Relaxed crystal structures

In4Al5Sb9 (I-4m2), relaxed in r2SCAN+rVV10:
{"group": "I-4m2", "cell": {"a": 13.395, "c": 6.313}, "sites": [["In", "8i", 0.1713, 0, 0.251], ["Al", "2d", 0, 0.5, 0.75], ["Al", "8h", 0.1652, 0.6652, 0.25], ["Sb", "2a", 0, 0, 0], ["Sb", "8i", 0.3404, 0, 0.9899], ["Sb", "8g", 0.3263, 0.3263, 0]]}

In3Al7Sb10 (C222), relaxed in r2SCAN+rVV10:
{"group": "C222", "cell": {"a": 6.26, "b": 31.308, "c": 6.264}, "sites": [["In", "2a", 0, 0, 0], ["In", "4g", 0, 0.3973, 0], ["Al", "4g", 0, 0.2015, 0], ["Al", "2c", 0.5, 0, 0.5], ["Al", "4h", 0, 0.1017, 0.5], ["Al", "4h", 0, 0.2983, 0.5], ["Sb", "8l", 0.2518, 0.0511, 0.2673], ["Sb", "8l", 0.761, 0.1536, 0.2594], ["Sb", "4k", 0.25, 0.25, 0.2471]]}

Li3Al3Sb4 (P-42m), relaxed in r2SCAN+rVV10:
{"group": "P-42m", "cell": {"a": 6.248, "c": 6.308}, "sites": [["Li", "1a", 0, 0, 0], ["Li", "2e", 0.5, 0, 0], ["Al", "1d", 0.5, 0.5, 0], ["Al", "2f", 0.5, 0, 0.5], ["Sb", "4n", 0.248, 0.248, 0.2552]]}

Li3AlSb2 (I-42d), relaxed in r2SCAN:
{"group": "I-42d", "cell": {"a": 6.516, "c": 12.687}, "sites": [["Al", "4a", 0, 0, 0], ["Li", "4b", 0, 0, 0.5], ["Li", "8c", 0, 0, 0.2565], ["Sb", "8d", 0.2302, 0.25, 0.125]]}

Li3InSb2 (I-42d), relaxed in r2SCAN+rVV10:
{"group": "I-42d", "cell": {"a": 6.632, "c": 13.112}, "sites": [["In", "4a", 0, 0, 0], ["Li", "4b", 0, 0, 0.5], ["Li", "8c", 0, 0, 0.2479], ["Sb", "8d", 0.2518, 0.25, 0.125]]}

Li12InAl3Sb8 (P-4), relaxed in r2SCAN+rVV10:
{"group": "P-4", "cell": {"a": 6.529, "c": 12.754}, "sites": [["In", "1a", 0, 0, 0], ["Al", "1d", 0.5, 0.5, 0.5], ["Al", "2g", 0, 0.5, 0.2533], ["Li", "1b", 0, 0, 0.5], ["Li", "1c", 0.5, 0.5, 0], ["Li", "2g", 0, 0.5, 0.7473], ["Li", "2e", 0, 0, 0.2563], ["Li", "2f", 0.5, 0.5, 0.7492], ["Li", "2g", 0, 0.5, 0.5067], ["Li", "2g", 0, 0.5, 0.9956], ["Sb", "4h", 0.2406, 0.2595, 0.1311], ["Sb", "4h", 0.7317, 0.7514, 0.6229]]}

InAl2Sb3 (C222), relaxed in r2SCAN+rVV10:
{"group": "C222", "cell": {"a": 6.281, "b": 18.848, "c": 12.519}, "sites": [["In", "8l", 0.2507, 0.0862, 0.13], ["Al", "8l", 0.7501, 0.0836, 0.3799], ["Al", "4k", 0.25, 0.25, 0.8709], ["Al", "4k", 0.25, 0.25, 0.3788], ["Sb", "2a", 0, 0, 0], ["Sb", "4g", 0, 0.3258, 0], ["Sb", "4j", 0, 0.5, 0.2626], ["Sb", "8l", 0.988, 0.1701, 0.2591], ["Sb", "2d", 0, 0, 0.5], ["Sb", "4h", 0, 0.3336, 0.5]]}

In3Al7Sb10 (Cm), relaxed in r2SCAN+rVV10:
{"group": "Cm", "cell": {"a": 7.638, "b": 22.063, "c": 7.279, "beta": 90.01}, "sites": [["In", "2a", 0, 0, 0], ["Al", "4b", -0.0036, 0.2007, -0.0007], ["Al", "4b", 0.0015, 0.4003, -0.0013], ["Al", "2a", 0.3377, 0, 0.4991], ["In", "4b", 0.3325, 0.1987, 0.5012], ["Al", "4b", 0.3312, 0.402, 0.4994], ["Sb", "2a", 0.0051, 0, 0.3889], ["Sb", "4b", 0.989, 0.1953, 0.3653], ["Sb", "4b", 0.0071, 0.4044, 0.3664], ["Sb", "2a", 0.3478, 0, 0.867], ["Sb", "4b", 0.3304, 0.199, 0.8889], ["Sb", "4b", 0.3271, 0.3955, 0.8665]]}
